Relaxed crystal structures

SrCaCrF7 (Pnma), relaxed in r2SCAN+U:
{"group": "Pnma", "cell": {"a": 7.936, "b": 7.298, "c": 9.847}, "sites": [["Sr", "4c", 0.1967, 0.25, 0.1087], ["Ca", "4c", 0.3791, 0.25, 0.7562], ["Cr", "4c", 0.1833, 0.25, 0.4445], ["F", "4c", 0.1237, 0.25, 0.8606], ["F", "4c", 0.3927, 0.25, 0.3554], ["F", "4c", 0.4625, 0.25, 0.9769], ["F", "8d", 0.1152, 0.065, 0.3172], ["F", "8d", 0.2396, 0.5769, 0.0775]]}

Na3Li3Cr2F12 (Ia-3d), relaxed in r2SCAN+U:
{"group": "Ia-3d", "cell": {"a": 12.245}, "sites": [["Na", "24c", 0.125, 0, 0.25], ["Li", "24d", 0.375, 0, 0.25], ["Cr", "16a", 0, 0, 0], ["F", "96h", -0.03, 0.0496, 0.1452]]}

NaTl2CrF6 (Fm-3m), relaxed in r2SCAN+U:
{"group": "Fm-3m", "cell": {"a": 8.418}, "sites": [["Tl", "8c", 0.25, 0.25, 0.25], ["Na", "4b", 0.5, 0.5, 0.5], ["Cr", "4a", 0, 0, 0], ["F", "24e", 0.2283, 0, 0]]}

Cs2KCrF6 (Fm-3m), relaxed in r2SCAN+U:
{"group": "Fm-3m", "cell": {"a": 8.994}, "sites": [["Cs", "8c", 0.25, 0.25, 0.25], ["K", "4b", 0.5, 0.5, 0.5], ["Cr", "4a", 0, 0, 0], ["F", "24e", 0.2139, 0, 0]]}

K2CuCrF6 (Fm-3m), relaxed in r2SCAN+U:
{"group": "Fm-3m", "cell": {"a": 8.16}, "sites": [["K", "8c", 0.25, 0.25, 0.25], ["Cu", "4b", 0.5, 0.5, 0.5], ["Cr", "4a", 0, 0, 0], ["F", "24e", 0.2369, 0, 0]]}

K2CuCrF6 (Fm-3m), relaxed in HSE06:
{"group": "Fm-3m", "cell": {"a": 8.274}, "sites": [["K", "8c", 0.25, 0.25, 0.25], ["Cu", "4b", 0.5, 0.5, 0.5], ["Cr", "4a", 0, 0, 0], ["F", "24e", 0.2311, 0, 0]]}

Cs2NaCrF6 (Fm-3m), relaxed in r2SCAN+U:
{"group": "Fm-3m", "cell": {"a": 8.683}, "sites": [["Cs", "8c", 0.25, 0.25, 0.25], ["Na", "4b", 0.5, 0.5, 0.5], ["Cr", "4a", 0, 0, 0], ["F", "24e", 0.2228, 0, 0]]}

Cs2NaCrF6 (R-3m), relaxed in r2SCAN+U:
{"group": "R-3m", "cell": {"a": 6.232, "c": 30.254}, "sites": [["Cs", "6c", 0, 0, 0.1279], ["Cs", "6c", 0, 0, 0.2822], ["Na", "6c", 0, 0, 0.4032], ["Cr", "3a", 0, 0, 0], ["Cr", "3b", 0, 0, 0.5], ["F", "18h", 0.142, -0.142, 0.4617], ["F", "18h", 0.1862, -0.1862, 0.6305]]}
